Relaxed structures: I-42d CuGaTe2(110) on I4/mcm RbN3(112)

2 cells of CuGaTe2(110) on 2 of RbN3(112), with [1-10] along [1-10]; the film is strained by +4.2% and −3.9% in the plane and +0.6% along its normal. The learned potential PET-MAD placed the film on the substrate, for up to three pairs of terminations. DFT then relaxed up to 6 Å on each side of the interface, with the rest of the substrate held and the rest of the film rigid, and the same atoms of each slab alone.

The interface (22 Cu, 22 Ga, 84 N, 28 Rb and 44 Te atoms), relaxed in r2SCAN+rVV10:
200
Lattice="0 8.8459 0 -11.5056 0 0 0 0 56" pbc="T T F"
N -11.385 6.641 6.867
N -5.632 6.641 6.867
Rb -9.56 4.462 7.295
Rb -3.807 4.462 7.295
Rb -9.56 8.815 7.298
Rb -3.807 8.815 7.298
N -6.663 1.039 7.395
N -0.911 1.039 7.395
N -6.661 2.215 7.386
N -0.908 2.215 7.386
N -6.659 3.392 7.373
N -0.906 3.392 7.373
N -6.647 6.641 7.444
N -0.894 6.641 7.444
N -7.672 6.64 8.03
N -1.919 6.64 8.03
N -9.237 2.215 9.305
N -3.484 2.215 9.305
N -10.099 2.217 10.107
N -4.346 2.217 10.107
N -10.084 6.631 10.141
N -4.331 6.631 10.141
N -10.087 7.806 10.14
N -4.335 7.806 10.14
Rb -7.208 4.433 10.17
Rb -1.455 4.433 10.17
N -10.082 5.455 10.15
N -4.329 5.455 10.15
Rb -7.212 8.84 10.175
Rb -1.459 8.84 10.175
N -10.957 2.216 10.909
N -5.204 2.216 10.909
N -6.799 6.634 12.266
N -1.047 6.634 12.266
Rb -10.585 0 13.023
Rb -4.832 0 13.023
N -7.709 1.029 13.023
N -1.956 1.029 13.023
N -7.709 2.212 13.023
N -1.956 2.212 13.023
N -7.709 3.394 13.023
N -1.956 3.394 13.023
Rb -10.585 4.423 13.023
Rb -4.832 4.423 13.023
N -7.709 6.634 13.023
N -1.956 6.634 13.023
N -8.618 6.634 13.779
N -2.866 6.634 13.779
N -10.2 2.212 15.095
N -4.447 2.212 15.095
Rb -8.233 0 15.851
Rb -2.48 0 15.851
N -11.109 2.212 15.851
N -5.357 2.212 15.851
Rb -8.233 4.423 15.851
Rb -2.48 4.423 15.851
N -11.109 5.452 15.851
N -5.357 5.452 15.851
N -11.109 6.634 15.851
N -5.357 6.634 15.851
N -11.109 7.817 15.851
N -5.357 7.817 15.851
N -6.266 2.212 16.608
N -0.513 2.212 16.608
N -7.848 6.634 17.923
N -2.095 6.634 17.923
Rb -5.881 0 18.679
Rb -0.128 0 18.679
N -8.757 1.029 18.679
N -3.004 1.029 18.679
N -8.757 2.212 18.679
N -3.004 2.212 18.679
N -8.757 3.394 18.679
N -3.004 3.394 18.679
Rb -5.881 4.423 18.679
Rb -0.128 4.423 18.679
N -8.757 6.634 18.679
N -3.004 6.634 18.679
N -9.667 6.634 19.436
N -3.914 6.634 19.436
N -11.229 2.211 20.696
N -5.465 2.213 20.746
N -0.638 2.205 21.439
N -6.335 2.242 21.537
Rb -3.477 4.447 21.47
N -6.432 5.49 21.483
N -6.435 6.667 21.516
Rb -3.538 8.796 21.506
Rb -9.275 0.044 21.595
Rb -9.254 4.347 21.602
N -0.58 5.462 21.57
N -0.615 6.639 21.582
N -6.436 7.844 21.553
N -0.654 7.816 21.594
N -1.549 2.202 22.182
N -7.206 2.27 22.328
N -8.977 6.734 23.697
N -3.368 6.428 23.919
N -10.131 2.067 24.048
N -4.009 3.271 24.008
N -4.033 2.103 24.096
N -4.049 0.927 24.186
Rb -1.268 0.143 24.394
Rb -0.905 4.375 24.381
Rb -6.652 4.594 24.393
Rb -6.793 0.182 24.458
N -9.4 6.021 24.543
N -3.821 5.995 24.9
N -10.062 1.338 24.953
N -9.784 5.284 25.379
N -10.055 0.534 25.831
N -4.307 5.54 25.882
Te -7.523 2.766 27.217
Te -1.961 2.711 27.302
Cu -8.979 4.921 27.281
Te -1.571 7.14 27.283
Te -7.623 7.17 27.353
Ga -8.937 0.64 27.548
Ga -3.18 5.145 27.558
Cu -2.878 0.354 27.867
Cu -6.236 2.754 29.428
Te -10.491 5.001 29.385
Te -4.796 0.589 29.469
Ga -0.437 2.781 29.478
Ga -6.189 7.179 29.54
Cu -0.394 7.155 29.542
Te -10.553 0.515 29.581
Te -4.812 4.916 29.562
Cu -9.046 0.566 31.647
Ga -3.301 0.553 31.645
Te -7.637 2.717 31.577
Ga -9.07 4.952 31.615
Cu -3.307 4.97 31.636
Te -1.902 7.135 31.593
Te -1.897 2.812 31.675
Te -7.679 7.222 31.699
Te -10.533 0.588 33.728
Te -4.78 5.011 33.728
Te -4.779 0.507 33.819
Ga -6.188 2.76 33.775
Cu -0.426 2.76 33.771
Te -10.532 4.93 33.819
Cu -6.179 7.183 33.771
Ga -0.435 7.183 33.775
Ga -9.063 0.546 35.908
Cu -3.303 0.549 35.907
Te -1.899 2.716 35.86
Cu -9.056 4.972 35.907
Ga -3.311 4.969 35.908
Te -7.652 7.139 35.86
Te -7.659 2.8 35.953
Te -1.907 7.222 35.953
Te -4.78 0.588 37.996
Cu -6.179 2.76 38.04
Ga -0.435 2.76 38.043
Te -10.533 5.011 37.996
Ga -6.188 7.183 38.043
Cu -0.426 7.183 38.04
Te -10.532 0.507 38.088
Te -4.779 4.93 38.088
Te -7.652 2.716 40.129
Te -1.899 7.139 40.129
Cu -9.056 0.549 40.176
Ga -3.311 0.546 40.176
Te -1.907 2.8 40.222
Ga -9.063 4.969 40.176
Cu -3.303 4.972 40.176
Te -7.659 7.222 40.222
Te -10.533 0.588 42.265
Ga -6.188 2.76 42.312
Cu -0.426 2.76 42.308
Te -4.78 5.011 42.265
Cu -6.179 7.183 42.308
Ga -0.435 7.183 42.312
Te -4.779 0.507 42.356
Te -10.532 4.93 42.356
Ga -9.077 0.54 44.45
Te -1.884 2.728 44.405
Ga -3.324 4.963 44.45
Te -7.637 7.151 44.405
Cu -3.295 0.561 44.451
Te -7.662 2.794 44.512
Cu -9.048 4.984 44.451
Te -1.909 7.217 44.512
Te -4.814 0.662 46.525
Te -10.567 5.085 46.525
Te -10.545 0.505 46.622
Ga -0.385 2.792 46.587
Te -4.792 4.928 46.622
Ga -6.138 7.215 46.587
Cu -6.368 2.814 46.752
Cu -0.615 7.237 46.752
Ga -2.82 0.445 48.185
Cu -8.549 0.671 48.16
Ga -8.573 4.868 48.185
Cu -2.796 5.094 48.16
Te -1.763 2.786 48.807
Te -7.516 7.209 48.807
Te -7.469 2.761 49.078
Te -1.716 7.184 49.078

The strained slab of I-42d CuGaTe2(110) alone (22 Cu, 22 Ga and 44 Te atoms), relaxed in r2SCAN+rVV10:
88
Lattice="0 8.8459 0 -11.5056 0 0 0 0 35.84" pbc="T T F"
Te -7.482 2.794 6.916
Te -1.73 7.217 6.916
Te -1.769 2.737 7.141
Te -7.522 7.16 7.142
Cu -2.812 0.456 7.797
Ga -8.567 0.665 7.774
Cu -8.565 4.88 7.796
Ga -2.815 5.087 7.774
Cu -6.327 2.728 9.211
Cu -0.575 7.151 9.21
Te -10.546 0.441 9.439
Te -4.781 0.609 9.353
Ga -0.374 2.74 9.365
Te -4.793 4.864 9.439
Te -10.534 5.033 9.353
Ga -6.127 7.163 9.365
Te -7.645 2.721 11.444
Te -1.892 7.144 11.444
Cu -9.035 0.533 11.516
Ga -3.297 0.556 11.523
Ga -9.05 4.98 11.522
Cu -3.282 4.956 11.516
Te -1.867 2.794 11.552
Te -7.62 7.217 11.552
Te -10.519 0.578 13.606
Cu -0.412 2.75 13.649
Te -4.767 5.001 13.606
Cu -6.165 7.173 13.649
Te -4.766 0.497 13.697
Ga -6.174 2.75 13.653
Te -10.518 4.92 13.697
Ga -0.421 7.173 13.653
Te -1.886 2.707 15.739
Te -7.638 7.13 15.739
Ga -9.05 0.536 15.786
Cu -3.29 0.54 15.785
Te -7.646 2.79 15.832
Cu -9.042 4.963 15.785
Ga -3.297 4.959 15.786
Te -1.893 7.213 15.832
Te -4.767 0.578 17.875
Cu -6.165 2.75 17.918
Ga -0.421 2.75 17.922
Te -10.519 5.001 17.875
Ga -6.174 7.173 17.922
Cu -0.412 7.173 17.918
Te -10.518 0.497 17.966
Te -4.766 4.92 17.966
Te -7.638 2.707 20.007
Te -1.886 7.13 20.007
Cu -9.042 0.54 20.054
Ga -3.297 0.536 20.055
Te -1.893 2.79 20.1
Ga -9.05 4.959 20.055
Cu -3.29 4.963 20.054
Te -7.646 7.213 20.1
Te -10.519 0.578 22.143
Te -4.767 5.001 22.143
Te -4.766 0.497 22.235
Ga -6.174 2.75 22.191
Cu -0.412 2.75 22.187
Te -10.518 4.92 22.235
Cu -6.165 7.173 22.187
Ga -0.421 7.173 22.191
Ga -9.063 0.53 24.328
Cu -3.282 0.552 24.329
Te -1.871 2.719 24.283
Cu -9.035 4.975 24.329
Ga -3.311 4.953 24.328
Te -7.623 7.141 24.283
Te -7.649 2.784 24.39
Te -1.896 7.207 24.39
Te -4.801 0.652 26.404
Te -10.553 5.075 26.404
Te -10.531 0.496 26.5
Ga -0.372 2.782 26.466
Te -4.778 4.918 26.5
Ga -6.125 7.205 26.466
Cu -6.354 2.804 26.63
Cu -0.602 7.227 26.63
Cu -8.536 0.661 28.038
Cu -2.783 5.084 28.038
Ga -2.806 0.435 28.064
Ga -8.559 4.858 28.064
Te -1.75 2.776 28.685
Te -7.503 7.199 28.685
Te -7.455 2.751 28.957
Te -1.702 7.174 28.957
